Relaxed structures: amorphous SiO2/HfO2 with an oxide layer of 75% Ga and 25% Sr

Each slab has the added oxide between SiO2 below and HfO2 above. Learned potentials melted, quenched and relaxed it. DFT then relaxed only its middle, for up to 12 steps.

A slab (Ga6Hf24O107Si24Sr2), relaxed in r2SCAN:
163
Lattice="10.5 0 0 0 10.5 0 0 0 29" pbc="T T F"
O 10.41 6.859 5.443
O 7.79 6.24 5.453
O 4.939 6.402 5.505
O 6.233 4.165 5.678
O 9.533 4.225 5.784
O 2.525 7.428 5.828
O 0.733 9.463 5.815
O 2.498 0.951 5.993
Si 6.339 5.727 6.008
Si 9.263 5.832 6.036
O 10.414 1.648 6.1
O 7.831 2.153 6.075
O 5.089 1.95 6.237
Si 0.988 7.881 6.164
Si 1.001 0.464 6.441
Si 6.422 2.822 6.546
Si 9.294 2.764 6.509
Si 3.802 6.824 6.62
Si 3.625 1.691 6.905
O 2.949 3.075 7.392
O 6.349 5.993 7.615
O 4.55 7.909 7.585
O 3.467 5.588 7.654
O 9.305 6.053 7.66
O 0.857 7.606 7.766
O 0.977 0.293 8.047
O 1.061 4.887 8.003
O 3.947 0.714 8.138
O 9.174 3.035 8.133
O 6.599 3.22 8.133
O 7.126 8.416 8.09
Si 2.572 4.368 8.266
Si 5.906 7.375 8.32
Si 0.24 6.236 8.396
O 9.079 9.995 8.779
O 6.504 0.295 8.883
Si 7.905 3.385 9.11
Si 7.565 9.588 9.109
Si 4.967 0.556 9.342
Si 0.083 10.36 9.315
O 2.958 4.23 9.825
O 7.989 4.823 9.903
O 5.61 7.202 9.889
O 0.167 6.303 9.973
O 0.793 9.095 10.095
O 4.398 9.786 10.181
O 4.845 1.857 10.28
O 7.835 2.304 10.31
O 0.076 1.008 10.457
O 7.399 8.963 10.629
Si 6.359 7.807 11.191
Si 3.041 4.544 11.441
Si 7.975 5.223 11.496
Si 0.378 5.88 11.506
Si 1.125 8.794 11.633
O 1.414 4.703 11.829
O 7.109 6.539 11.847
Si 4.141 9.582 11.755
Si 4.698 1.942 11.895
Si 7.661 2.328 11.934
O 3.717 5.823 12.047
Si 10.412 1.032 12.086
O 3.684 3.175 12.148
O 9.449 5.505 12.095
O 2.679 8.947 12.067
O 0.837 7.302 12.174
O 5.295 8.529 12.228
O 7.534 3.91 12.32
O 8.825 1.275 12.392
O 6.23 1.776 12.426
O 4.07 0.536 12.474
O 0.163 9.837 12.51
O 0.935 1.85 12.909
Sr 2.819 6.896 14.05
O 8.619 8.171 14.307
Ga 10.128 9.197 14.312
O 8.488 2.658 14.491
O 4.811 2.61 14.627
Sr 2.212 2.206 14.83
O 0.677 7.853 14.969
O 10.168 0.208 15.348
Ga 5.263 1.003 15.333
Ga 8.544 1.108 15.332
Ga 9.519 6.981 15.327
Ga 5.244 4.196 15.359
Ga 8.563 4.161 15.38
O 10.085 5.205 15.396
O 3.647 0.173 15.493
O 6.928 0.236 15.477
O 6.917 5.013 15.5
O 3.692 5.158 15.483
O 8.778 6.616 17.121
O 1.699 1.288 17.188
O 8.704 1.337 17.221
O 5.292 1.295 17.262
O 1.71 3.955 17.292
O 5.28 3.955 17.304
O 8.716 4.02 17.322
O 1.744 6.475 17.266
O 5.243 6.466 17.378
O 1.717 9.28 17.376
O 5.254 9.284 17.422
O 8.739 9.334 17.394
Hf 3.43 10.497 17.536
Hf 0.025 0.032 17.579
Hf 0.081 5.281 17.602
Hf 3.447 5.33 17.58
Hf 6.953 5.382 17.665
Hf 6.966 10.489 17.688
Hf 1.737 2.614 18.814
Hf 1.744 7.886 18.844
Hf 8.775 7.938 18.847
Hf 5.224 2.622 18.855
Hf 8.726 2.64 18.86
Hf 5.216 7.891 18.867
O 3.48 1.491 18.997
O 10.463 1.49 19.031
O 10.47 6.739 19.038
O 6.998 1.496 19.103
O 3.462 6.76 19.083
O 7.068 6.793 19.083
O 3.499 4.02 19.246
O 10.472 4.026 19.259
O 6.981 4.051 19.272
O 3.474 9.259 19.293
O 7.004 9.271 19.333
O 10.494 9.286 19.289
O 1.74 2.882 20.966
O 5.238 2.881 20.966
O 8.738 2.882 20.967
O 1.736 8.132 20.967
O 5.239 8.132 20.969
O 8.738 8.132 20.969
O 1.74 0.157 21.162
O 5.241 0.156 21.162
O 8.738 0.156 21.167
O 1.742 5.407 21.159
O 5.238 5.406 21.163
O 8.739 5.405 21.166
Hf 3.489 4.293 21.451
Hf 6.988 4.293 21.451
Hf 10.49 4.293 21.45
Hf 3.489 9.544 21.451
Hf 6.989 9.543 21.456
Hf 10.489 9.542 21.454
Hf 1.74 1.629 22.549
Hf 5.24 1.627 22.549
Hf 1.741 6.877 22.549
Hf 8.739 1.628 22.551
Hf 5.239 6.878 22.552
Hf 8.74 6.877 22.552
O 3.489 2.921 22.922
O 6.985 2.92 22.922
O 10.49 2.919 22.92
O 3.485 8.171 22.921
O 6.989 8.17 22.927
O 10.489 8.167 22.924
O 3.49 0.481 22.976
O 6.988 0.48 22.98
O 10.49 0.48 22.976
O 3.49 5.73 22.978
O 6.988 5.731 22.976
O 10.492 5.728 22.975

A slab (Ga6Hf24O107Si24Sr2), relaxed in r2SCAN:
163
Lattice="10.5 0 0 0 10.5 0 0 0 29" pbc="T T F"
O 7.074 5.351 5.41
O 8.519 3.264 5.481
O 4.987 6.878 5.57
O 9.658 9.838 5.601
O 0.181 1.954 5.749
O 5.812 2.971 5.848
O 0.359 4.674 5.761
O 2.232 6.563 5.839
O 10.15 7.222 5.772
O 3.707 4.437 5.884
O 7.643 7.976 5.85
Si 7.146 3.866 6.078
Si 6.57 6.749 6.06
Si 9.993 3.36 6.172
Si 3.713 6.039 6.232
Si 0.732 6.16 6.341
Si 9.18 8.419 6.277
Si 0.029 0.477 6.401
O 3.584 1.677 6.493
Si 4.358 3.107 6.582
O 1.559 10.446 6.609
Si 2.772 0.63 7.451
O 6.54 6.491 7.648
O 7.267 3.893 7.703
O 9.779 0.637 7.845
O 9.819 3.483 7.783
O 3.912 6.239 7.836
O 9.44 8.628 7.896
O 0.684 6.24 7.971
O 3.672 9.899 8.053
O 4.418 3.445 8.152
O 2.139 1.494 8.679
Si 8.556 4.02 8.658
Si 5.299 6.483 8.66
Si 9.726 9.904 8.921
O 8.817 5.601 8.981
Si 10.345 6.101 9.324
O 5.16 7.957 9.311
Si 4.104 9.171 9.456
Si 4.502 3.869 9.678
O 5.406 5.243 9.738
O 0.633 10.132 9.752
O 8.346 3.215 10.006
Si 1.482 0.999 10.07
O 3.009 4.212 10.132
O 8.579 9.866 10.102
O 0.483 4.9 10.199
O 0.212 7.454 10.184
O 2.766 8.595 10.179
O 4.878 10.327 10.287
O 4.901 2.524 10.499
O 0.489 2.065 10.748
Si 1.878 4.874 11.017
Si 1.619 7.8 10.999
O 2.725 0.926 11.107
Si 4.342 1.12 11.106
O 2.277 6.374 11.426
Si 8.281 2.943 11.587
Si 8.321 10.256 11.691
O 8.382 1.353 11.759
Si 0.555 2.701 12.242
O 6.996 3.646 12.202
O 1.604 3.95 12.313
O 9.604 3.469 12.438
O 1.25 8.524 12.379
O 6.9 9.894 12.421
O 4.849 1.056 12.624
O 9.436 9.583 12.638
O 0.86 1.637 13.374
Si 5.995 0.273 13.482
Si 0.076 8.79 13.467
Ga 6.51 3.298 13.89
O 6.837 1.478 14.216
O 9.981 7.453 14.255
O 5.052 4.082 14.594
Sr 10.234 4.955 14.643
O 5.296 9.887 14.629
O 0.682 9.509 14.786
Ga 1.573 1.958 15.009
O 1.912 3.815 15.019
O 7.806 4.029 15.09
O 3.334 1.671 15.65
O 6.023 6.849 15.83
Hf 3.634 3.837 15.931
Ga 4.426 0.207 16.032
Ga 6.775 5.127 16.131
O 0.202 1.819 16.201
Hf 0.05 8.183 16.208
Sr 8.146 1.752 16.298
O 3.417 5.813 16.541
O 0.761 6.269 16.453
Ga 7.342 7.802 16.774
O 8.736 8.976 16.822
O 3.562 9.285 16.913
O 5.795 0.878 17.099
O 8.168 6.136 17.067
Hf 4.438 7.402 17.107
O 5.67 4.064 17.201
O 0.766 9.658 17.445
Ga 0.648 1.118 17.806
O 2.444 3.814 17.815
O 6.057 8.7 17.811
O 9.23 3.887 18.136
Hf 1.808 5.787 18.059
O 9.314 0.827 18.405
O 2.45 0.993 18.394
O 10.319 7.484 18.41
O 2.802 7.471 18.53
O 5.397 6.425 18.672
Hf 2.437 9.492 18.766
Hf 9.169 5.819 18.913
Hf 5.849 0.733 19.032
Hf 9.389 9.25 18.96
O 7.121 2.323 19.203
Hf 5.738 4.06 19.16
O 4.571 2.263 19.326
O 8.038 7.584 19.439
O 0.637 2.337 19.5
Hf 9.153 2.563 19.546
Hf 2.62 2.808 19.513
O 0.578 5.18 19.63
Hf 6.154 7.948 19.698
O 4.35 9.799 19.722
O 7.536 4.88 19.845
O 7.416 9.98 19.782
O 3.908 4.594 19.854
O 0.64 9.78 19.865
O 2.345 1.074 21.412
O 5.85 1.071 21.412
O 9.347 1.074 21.415
O 2.344 6.325 21.413
O 5.849 6.322 21.409
O 9.35 6.322 21.409
O 2.348 3.795 21.608
O 5.848 3.794 21.602
O 9.349 3.794 21.61
O 2.347 9.047 21.611
O 5.849 9.043 21.605
O 9.347 9.045 21.605
Hf 0.599 4.911 21.897
Hf 4.098 4.91 21.893
Hf 7.599 4.909 21.892
Hf 0.596 10.161 21.897
Hf 4.099 10.159 21.894
Hf 7.598 10.161 21.896
Hf 2.348 2.323 22.997
Hf 5.848 2.323 22.995
Hf 9.347 2.323 23.001
Hf 2.347 7.573 22.999
Hf 5.848 7.572 22.995
Hf 9.347 7.572 22.995
O 0.597 1.028 23.372
O 4.097 1.026 23.366
O 7.598 1.028 23.371
O 0.598 3.471 23.425
O 4.099 3.468 23.42
O 7.594 3.471 23.422
O 0.596 6.278 23.372
O 4.1 6.276 23.367
O 7.599 6.277 23.365
O 0.595 8.721 23.423
O 4.099 8.718 23.421
O 7.597 8.72 23.422

A slab (Ga6Hf24O107Si24Sr2), relaxed in r2SCAN:
163
Lattice="10.5 0 0 0 10.5 0 0 0 29" pbc="T T F"
O 1.726 0.815 5.464
O 8.563 4.352 5.518
O 8.873 7.211 5.597
O 9.904 9.843 5.585
O 4.494 1.259 5.663
O 7.326 1.817 5.788
O 9.898 2.016 5.822
O 2.766 3.223 5.845
Si 0.227 0.651 6.126
O 5.592 3.574 6.069
O 6.58 5.995 6.126
Si 2.967 1.622 6.156
Si 8.563 2.838 6.203
Si 8.208 5.837 6.174
Si 5.797 2.002 6.331
O 1.761 5.754 6.35
Si 9.53 8.482 6.413
Si 2.728 4.519 6.799
Si 5.654 4.928 6.935
O 0.451 7.987 6.967
O 4.114 5.325 7.06
Si 1.43 6.865 7.501
O 8.553 8.902 7.626
O 0.432 0.506 7.742
O 8.64 5.703 7.744
O 2.876 1.287 7.75
O 8.455 3.114 7.817
O 5.712 1.647 7.902
O 2.737 7.598 8.131
O 2.188 3.916 8.214
O 6.353 4.644 8.381
Si 7.969 4.474 8.591
Si 1.719 0.686 8.725
O 0.811 6.047 8.753
O 6.681 10.021 9.044
Si 8.082 9.222 9.124
O 4.761 8.405 9.307
O 2.343 9.812 9.277
Si 6.067 0.978 9.359
Si 1.681 4.891 9.44
Si 3.142 8.433 9.427
O 7.429 7.894 9.826
O 1.473 1.539 10.047
O 9.338 9.631 10.023
O 7.949 4.634 10.208
O 2.857 5.513 10.319
Si 5.887 7.934 10.349
O 4.794 0.664 10.356
O 7.199 1.652 10.367
O 0.763 3.952 10.378
O 5.712 6.398 10.782
O 2.854 7.918 10.938
Si 1.479 2.719 11.111
Si 6.753 5.223 11.242
O 5.609 4.095 11.641
O 0.796 6.392 11.59
Si 9.639 9.45 11.635
O 3.007 2.971 11.744
Si 2.408 6.488 11.698
O 5.711 8.954 11.67
O 0.682 9.78 11.809
Si 4.956 10.447 11.837
Si 7.559 1.307 11.949
O 8.523 0.018 12.24
Ga 9.622 6.172 12.211
O 9.209 8.038 12.34
O 0.54 2.357 12.375
Si 4.145 4.03 12.396
O 7.708 5.897 12.363
O 6.105 0.854 12.613
O 8.335 2.564 12.614
O 3.334 5.423 12.661
O 3.575 10.319 12.677
Ga 1.944 9.208 12.969
Si 9.781 3.101 13.207
O 9.927 4.676 13.2
O 2.426 7.468 13.27
Sr 7.157 7.925 13.718
O 4.483 3.475 13.898
Sr 2.447 1.661 14.024
O 5.319 6.481 14.269
O 1.177 9.968 14.485
Ga 3.54 6.801 14.619
O 10.118 2.541 14.657
Ga 5.29 4.78 15.027
Ga 10.471 9.786 15.804
O 6.889 4.636 15.851
O 3.552 5.24 15.856
O 3.33 8.033 15.921
O 8.96 8.676 15.885
O 1.814 1.549 16.247
Ga 0.091 2.325 16.351
O 9.595 0.709 16.695
O 1.153 9.697 17.413
O 9.118 3.159 17.481
O 1.057 3.574 17.481
O 6.636 6.727 17.5
Hf 2.688 4.797 17.643
Hf 7.786 4.803 17.569
O 9.189 6.376 17.564
Hf 8.076 8.166 17.605
O 6.992 10.067 17.62
O 3.957 10.176 17.604
O 6.617 2.863 17.72
O 3.792 3.022 17.665
O 1.66 6.599 17.697
Hf 2.745 8.417 17.677
Hf 2.853 1.286 17.905
Hf 7.991 1.377 17.945
O 4.254 5.097 18.93
O 4.295 8.169 19.012
O 9.506 8.487 18.985
Hf 5.277 3.131 19.133
Hf 0.143 6.556 19.083
Hf 5.484 10.065 19.089
Hf 10.494 3.285 19.215
Hf 5.563 6.64 19.194
Hf 0.211 10.09 19.2
O 9.516 1.304 19.306
O 4.383 1.318 19.435
O 1.577 1.265 19.478
O 6.757 4.826 19.474
O 9.466 4.883 19.503
O 6.863 1.204 19.642
O 1.541 4.801 19.597
O 6.823 8.335 19.598
O 1.515 8.398 19.622
O 0.424 3.072 21.241
O 5.674 3.072 21.247
O 0.422 6.574 21.243
O 5.671 6.575 21.248
O 0.421 10.072 21.242
O 5.67 10.073 21.248
O 2.953 3.073 21.441
O 8.201 3.074 21.445
O 2.95 6.573 21.442
O 8.199 6.576 21.446
O 2.949 10.073 21.442
O 8.198 10.074 21.445
Hf 1.838 1.324 21.726
Hf 7.088 1.324 21.733
Hf 1.839 4.822 21.726
Hf 7.089 4.824 21.732
Hf 1.837 8.323 21.726
Hf 7.086 8.325 21.735
Hf 4.424 3.072 22.832
Hf 9.676 3.073 22.829
Hf 4.422 6.572 22.832
Hf 9.675 6.574 22.829
Hf 4.421 10.073 22.832
Hf 9.675 10.073 22.829
O 0.47 1.324 23.197
O 5.718 1.323 23.205
O 0.47 4.821 23.197
O 5.719 4.822 23.202
O 0.47 8.324 23.2
O 5.718 8.323 23.207
O 3.277 1.324 23.255
O 8.529 1.324 23.258
O 3.278 4.823 23.256
O 8.531 4.826 23.257
O 3.277 8.323 23.254
O 8.53 8.325 23.258

A slab (Ga6Hf24O107Si24Sr2), relaxed in r2SCAN:
163
Lattice="10.5 0 0 0 10.5 0 0 0 29" pbc="T T F"
O 9.453 1.031 5.448
O 0.976 9.902 5.44
O 2.692 1.472 5.46
O 9.105 8.671 5.646
O 3.424 9.337 5.633
O 3.265 4.152 5.683
O 4.354 6.725 5.706
O 8.498 3.562 5.829
Si 9.963 10.041 5.959
O 0.69 3.065 6.078
O 5.934 4.643 6.118
Si 2.359 10.477 6.055
Si 9.647 2.476 6.243
Si 2.338 2.895 6.21
O 8.193 6.123 6.173
Si 4.397 5.188 6.321
Si 4.208 8.184 6.453
Si 7.524 4.675 6.558
O 5.645 8.907 6.731
Si 8.807 7.499 6.78
O 10.143 7.243 7.643
O 9.979 10.101 7.581
O 2.252 0.192 7.687
O 9.347 2.107 7.806
O 2.799 2.696 7.767
O 3.351 7.867 7.806
O 7.481 0.161 7.933
O 3.961 5.355 7.889
O 7.769 8.031 7.886
Si 6.704 9.219 7.916
O 7.533 4.379 8.144
Si 9.003 0.622 8.363
Si 2.952 1.328 8.632
Si 3.072 6.487 8.641
O 1.5 6.109 8.775
O 4.458 0.77 8.895
Si 0.008 6.695 9.122
O 6.058 9.321 9.4
O 9.34 5.603 9.627
Si 7.816 4.87 9.671
O 9.183 0.507 9.922
Si 5.434 0.185 10.036
O 2.145 1.441 10.005
O 3.846 6.565 10.056
O 6.533 5.708 10.225
O 0.232 7.768 10.329
O 6.385 1.448 10.476
O 8.053 3.556 10.663
Si 5.004 5.828 10.956
O 4.508 4.361 11.346
O 4.644 10.141 11.291
Si 9.468 0.557 11.485
Si 7.211 2.384 11.509
Si 1.842 1.494 11.592
O 0.22 1.548 11.74
Si 10.341 8.075 11.908
O 9.642 9.566 12.028
O 8.287 1.374 12.234
O 2.304 2.914 12.178
Sr 0.072 4.234 12.205
O 5.145 6.853 12.198
O 9.25 6.904 12.207
O 2.346 0.168 12.348
O 6.396 3.067 12.693
Ga 4.103 3.165 12.705
Si 3.943 10.484 12.706
O 1.003 8.033 13.006
O 4.436 1.408 13.236
Ga 8.048 7.099 13.531
Si 5.114 7.782 13.543
O 4.199 9.14 13.56
O 6.672 8.237 13.686
O 7.722 5.321 13.928
O 1.579 4.973 14.067
Ga 6.321 4.073 14.223
O 10.218 3.147 14.348
O 4.465 4.149 14.29
O 4.492 6.857 14.715
Ga 0.82 8.396 14.811
O 9.277 8.097 14.853
Si 0.575 4.231 15.156
Hf 3.145 5.538 15.279
Sr 9.457 1.097 15.366
O 0.963 10.026 15.616
O 1.78 7.075 15.704
O 7.169 3.603 15.786
Ga 8.273 5.181 15.787
O 10.075 5.289 15.873
O 7.557 9.904 15.93
O 7.313 6.933 15.983
Si 8.113 8.391 15.976
O 1.702 3.797 16.253
O 3.178 5.566 17.331
O 0.32 1.514 17.422
O 2.875 1.484 17.583
O 5.658 1.575 17.551
O 8.18 1.598 17.584
O 5.7 5.083 17.646
O 8.425 8.325 17.601
O 3.006 8.702 17.625
O 8.181 5.071 17.705
O 0.461 8.579 17.668
Hf 1.55 10.33 17.667
Hf 1.796 7.079 17.794
O 5.841 8.585 17.75
Ga 1.635 2.914 17.883
Hf 6.774 3.285 17.904
Hf 6.815 10.429 17.882
Hf 6.773 6.787 18.089
O 0.12 3.437 18.976
O 0.165 6.584 19.033
Hf 4.194 1.562 19.1
Hf 9.518 1.579 19.074
Hf 4.194 5.089 19.089
Hf 9.463 5.029 19.233
Hf 9.629 8.552 19.181
Hf 4.291 8.663 19.173
O 0.139 10.365 19.304
O 5.314 3.321 19.355
O 2.779 3.407 19.407
O 5.378 10.399 19.398
O 5.312 6.81 19.48
O 8.112 10.268 19.494
O 8.077 3.289 19.586
O 8.118 6.834 19.646
O 2.811 6.851 19.582
O 2.836 10.334 19.593
O 3.966 1.582 21.247
O 9.216 1.581 21.249
O 3.965 5.076 21.245
O 9.215 5.078 21.25
O 3.964 8.581 21.242
O 9.213 8.579 21.248
O 1.438 1.585 21.443
O 6.688 1.577 21.437
O 1.436 5.08 21.441
O 6.687 5.074 21.442
O 1.436 8.581 21.443
O 6.686 8.575 21.439
Hf 2.555 3.333 21.731
Hf 7.805 3.326 21.73
Hf 2.55 6.83 21.727
Hf 7.801 6.826 21.73
Hf 2.552 10.332 21.729
Hf 7.803 10.327 21.73
Hf 5.22 1.576 22.83
Hf 10.468 1.581 22.834
Hf 5.216 5.074 22.831
Hf 10.468 5.078 22.834
Hf 5.214 8.575 22.828
Hf 10.465 8.579 22.833
O 3.924 3.33 23.206
O 9.174 3.33 23.207
O 3.92 6.831 23.198
O 9.17 6.832 23.205
O 3.922 10.327 23.202
O 9.171 10.33 23.205
O 1.116 3.332 23.26
O 6.366 3.323 23.256
O 1.112 6.828 23.256
O 6.361 6.824 23.254
O 1.113 10.331 23.255
O 6.364 10.326 23.252

A slab (Ga6Hf24O107Si24Sr2), relaxed in r2SCAN:
163
Lattice="10.5 0 0 0 10.5 0 0 0 29" pbc="T T F"
O 9.097 1.572 5.291
O 8.231 4.339 5.38
O 7.171 6.848 5.382
O 8.261 9.441 5.437
O 0.413 10.182 5.681
Si 9.341 0.075 5.942
O 3.192 10.084 6.032
Si 8.939 3.014 6.083
O 5.529 4.785 6.052
Si 7.1 5.345 6.062
Si 7.196 8.347 6.069
O 5.653 8.899 6.087
O 5.599 0.946 6.266
O 2.897 3.779 6.505
O 10.487 3.394 6.594
Si 4.717 10.113 6.652
Si 1.708 10.411 6.664
O 1.726 1.472 7.103
O 7.702 2.66 7.107
Si 4.393 4.19 7.11
Si 1.526 3.075 7.168
Si 6.295 1.896 7.404
O 9.164 0.213 7.56
O 7.541 5.536 7.621
O 7.702 8.119 7.599
O 5.116 2.912 7.806
O 1.435 9.415 7.921
O 4.138 5.215 8.343
O 4.487 10.1 8.261
O 6.744 0.899 8.595
Si 7.386 6.855 8.565
O 3.171 7.605 8.612
O 1.603 3.578 8.701
Si 8.28 0.438 8.881
O 5.848 6.997 9.064
Si 4.296 6.576 9.158
Si 2.06 8.638 9.19
Si 4.02 0.141 9.729
O 9.216 1.39 9.802
O 3.454 1.684 9.755
O 7.878 9.642 9.791
O 8.225 6.721 9.93
Si 2.263 2.809 10.053
O 0.873 7.974 10.075
O 2.769 9.715 10.168
O 3.961 6.348 10.701
O 5.244 10.201 10.686
O 1.065 2.027 10.809
O 2.889 3.939 11.038
Si 6.781 9.788 11.003
Si 10.206 1.203 11.093
O 0.012 10.129 11.338
Si 8.017 7.145 11.497
Si 0.31 8.552 11.502
O 6.89 8.319 11.699
Si 3.672 5.175 11.759
O 7.272 0.512 11.893
O 9.468 7.738 11.958
O 7.235 3.22 12.154
O 9.443 1.791 12.395
O 5.087 4.698 12.364
O 7.522 5.88 12.401
O 1.479 8.324 12.619
Si 7.838 1.794 12.683
Si 6.632 4.565 12.862
O 2.756 5.913 12.869
Si 1.939 7.126 13.6
O 0.581 6.384 14.104
O 7.376 1.548 14.196
O 0.547 3.378 14.228
O 6.659 4.361 14.474
O 0.869 0.188 14.668
Ga 1.184 4.839 14.943
O 2.802 7.601 14.93
Ga 6.261 2.672 15.141
Ga 0.868 1.96 15.202
O 4.494 2.269 15.406
O 3.055 4.764 15.457
O 8.788 9.708 15.617
Sr 9.427 7.211 15.906
Si 10.32 10.249 15.866
Sr 3.589 10.463 16.069
Ga 7.3 0.034 16.36
O 10.15 1.29 16.503
O 5.946 9.276 16.517
Ga 3.511 3.32 16.598
O 0.86 5.726 16.569
Hf 2.95 6.418 16.578
O 0.539 8.977 16.587
O 6.885 1.812 16.668
O 2.06 2.142 16.666
O 4.572 6.543 17.701
O 4.87 3.605 18.029
O 4.626 0.646 18.12
O 2.55 4.409 18.094
O 10.341 3.607 18.345
O 9.988 7.133 18.322
O 2.114 7.231 18.305
O 7.157 7.155 18.282
O 2.059 10.485 18.326
Hf 0.66 1.68 18.41
O 7.369 3.793 18.436
Ga 6.178 8.86 18.368
O 7.297 10.498 18.36
O 10.038 10.472 18.475
Hf 6.108 1.952 18.605
Hf 0.729 5.394 18.648
Hf 6.08 5.391 18.646
Hf 0.724 8.848 18.726
O 4.614 8.825 19.439
Hf 3.496 0.259 19.723
Hf 3.467 3.713 19.824
Hf 3.472 7.178 19.845
Hf 8.646 0.056 19.917
Hf 8.801 3.6 19.859
Hf 8.59 7.163 19.876
O 9.828 1.836 20.028
O 2.088 2.028 19.989
O 4.636 5.438 20.066
O 9.768 5.385 20.108
O 4.635 2.05 20.151
O 9.835 8.806 20.238
O 7.333 1.863 20.269
O 2.034 5.446 20.311
O 7.251 5.501 20.326
O 2.151 8.845 20.313
O 7.286 8.863 20.302
O 3.199 0.163 21.953
O 8.451 0.17 21.96
O 3.201 3.667 21.955
O 8.451 3.661 21.96
O 3.2 7.165 21.959
O 8.45 7.165 21.959
O 0.672 0.164 22.149
O 5.923 0.166 22.149
O 0.673 3.666 22.151
O 5.923 3.664 22.153
O 0.672 7.165 22.153
O 5.924 7.164 22.154
Hf 1.787 1.915 22.435
Hf 7.04 1.915 22.445
Hf 1.788 5.416 22.441
Hf 7.037 5.414 22.443
Hf 1.788 8.915 22.439
Hf 7.038 8.916 22.441
Hf 4.451 0.163 23.539
Hf 9.703 0.164 23.544
Hf 4.451 3.663 23.541
Hf 9.703 3.664 23.544
Hf 4.452 7.163 23.543
Hf 9.702 7.164 23.543
O 3.157 1.916 23.909
O 8.408 1.918 23.923
O 3.157 5.415 23.916
O 8.408 5.416 23.916
O 3.157 8.919 23.914
O 8.408 8.918 23.914
O 0.351 1.914 23.964
O 5.598 1.912 23.968
O 0.35 5.415 23.967
O 5.599 5.413 23.967
O 0.35 8.915 23.967
O 5.598 8.914 23.965

A slab (Ga6Hf24O107Si24Sr2), relaxed in r2SCAN:
163
Lattice="10.5 0 0 0 10.5 0 0 0 29" pbc="T T F"
O 8.244 7.063 5.243
O 8.393 4.509 5.253
O 7.973 9.884 5.327
O 0.347 5.81 5.464
O 7.394 2.097 5.595
O 5.726 4.216 5.728
O 3.001 4.612 5.757
Si 9.213 5.822 5.779
O 9.852 1.128 5.931
Si 7.237 3.66 6.032
Si 8.248 0.815 6.104
Si 8.273 8.459 6.084
O 0.649 3.451 6.175
Si 1.443 4.853 6.267
O 4.195 2.248 6.364
Si 4.308 3.884 6.451
O 9.821 8.393 6.521
Si 0.405 1.994 6.811
O 1.873 1.411 7.062
O 1.326 9.439 7.331
O 9.158 5.789 7.406
Si 3.43 1.327 7.452
O 7.431 8.527 7.5
O 7.485 3.846 7.644
O 3.8 10.243 7.556
O 7.784 0.582 7.657
O 1.698 5.361 7.798
Si 0.031 8.687 7.924
O 4.382 4.26 8.055
O 3.086 7.684 8.118
O 10.147 2.132 8.207
Si 2.68 9.255 8.179
Si 8.338 4.94 8.502
Si 7.905 9.722 8.538
Si 1.965 6.646 8.737
O 0.535 7.417 8.794
O 3.798 1.893 8.924
O 9.495 9.501 8.868
Si 4.314 3.345 9.411
O 7.425 5.917 9.385
O 9.515 4.341 9.454
Si 9.8 2.751 9.686
O 2.429 9.709 9.709
O 7.077 9.563 9.896
O 5.816 3.155 9.955
O 8.332 2.32 10.301
O 2.365 6.412 10.269
O 3.192 3.731 10.492
O 0.46 2.403 10.733
Si 7.02 3.008 11.018
Si 7.317 6.109 10.993
O 6.168 7.283 11.122
Si 6.223 8.924 11.143
O 4.749 9.576 11.094
Si 3.145 9.838 11.169
Ga 2.188 2.459 11.312
O 7.184 4.574 11.582
O 8.614 6.723 11.74
O 2.74 0.771 11.771
Si 2.18 6.949 11.79
O 2.541 8.541 11.98
O 6.671 2.035 12.242
O 0.647 6.906 12.273
Sr 9.752 9.17 12.339
O 7.054 9.377 12.459
O 3.099 5.968 12.668
O 4.404 3.606 12.916
Ga 9.79 5.875 12.882
O 1.897 3.537 13.039
O 9.825 4.138 13.547
Si 3.264 4.569 13.459
Ga 5.735 2.679 13.626
Ga 6.723 10.352 13.971
O 8.293 0.722 14.1
O 0.157 1.677 14.14
Si 0.605 3.251 14.08
O 5.207 0.899 14.399
O 9.228 6.392 14.534
O 10.152 8.899 14.672
O 6.623 3.553 14.955
O 3.467 4.928 14.991
O 2.619 10.482 14.965
Si 9.357 1.318 15.134
O 6.834 9.071 15.288
O 1.088 3.765 15.496
Si 3.945 0.689 15.557
Hf 8.622 4.726 15.691
Hf 8.582 7.988 15.66
O 1.763 7.387 15.833
O 9.025 2.664 15.949
O 7.396 6.357 16.039
Hf 1.155 9.543 16.018
O 3.845 2.224 16.132
Ga 3.237 6.281 16.179
O 9.704 0.24 16.345
O 4.76 7.197 16.639
Hf 5.821 3.092 16.714
Ga 5.565 8.838 16.66
O 4.379 10.181 16.767
O 9.893 5.3 17.145
O 1.377 1.128 17.162
Hf 1.869 3.041 17.247
O 6.339 1.365 17.389
O 7.421 4.252 17.434
O 4.878 4.693 17.401
O 9.552 8.014 17.378
O 2.406 5.424 17.739
Hf 0.837 6.865 17.715
Hf 6.311 6.168 17.847
O 1.525 8.851 17.837
O 6.808 8.275 17.896
Hf 9.908 1.214 18.226
O 0.237 3.159 18.491
O 2.97 2.88 18.867
Hf 9.025 4.363 18.898
O 8.08 6.189 18.935
O 8.421 2.439 19.008
O 8.387 10.35 19.063
Sr 3.063 0.175 19.158
Hf 8.388 8.225 19.186
Hf 6.754 1.163 19.298
Hf 4.023 4.548 19.263
O 5.171 6.279 19.505
O 0.519 0.33 19.571
O 5.515 3.143 19.624
O 0.461 6.65 19.629
O 5.483 10.325 19.967
O 7.266 7.711 20.777
O 9.617 8.522 20.918
O 9.181 4.402 21.018
O 3.961 4.901 21.298
O 6.592 1.519 21.407
O 9.299 1.624 21.436
O 6.489 4.966 21.417
O 4.029 8.371 21.422
Hf 10.386 10.431 21.372
O 3.979 1.521 21.458
O 1.207 4.994 21.641
Hf 0.537 6.99 21.623
Hf 5.469 3.248 21.794
Hf 5.575 6.781 21.824
Hf 0.137 3.192 21.901
O 1.279 1.335 21.965
Hf 5.376 10.46 22.136
O 1.301 8.938 22.171
Hf 8.15 8.202 22.495
O 6.174 8.729 22.625
Hf 8.061 4.894 22.819
O 9.454 6.627 22.831
Hf 2.755 4.997 22.943
O 8.889 10.102 22.934
Hf 7.929 1.581 22.972
Hf 2.854 1.717 23.104
Hf 2.995 8.343 23.08
O 4.102 3.318 23.334
O 6.823 3.333 23.302
O 4.18 6.609 23.343
O 7.024 6.568 23.321
O 1.725 6.752 23.385
O 1.624 3.327 23.506
O 9.298 3.251 23.453
O 3.556 10.298 23.529
O 6.313 0.638 23.711
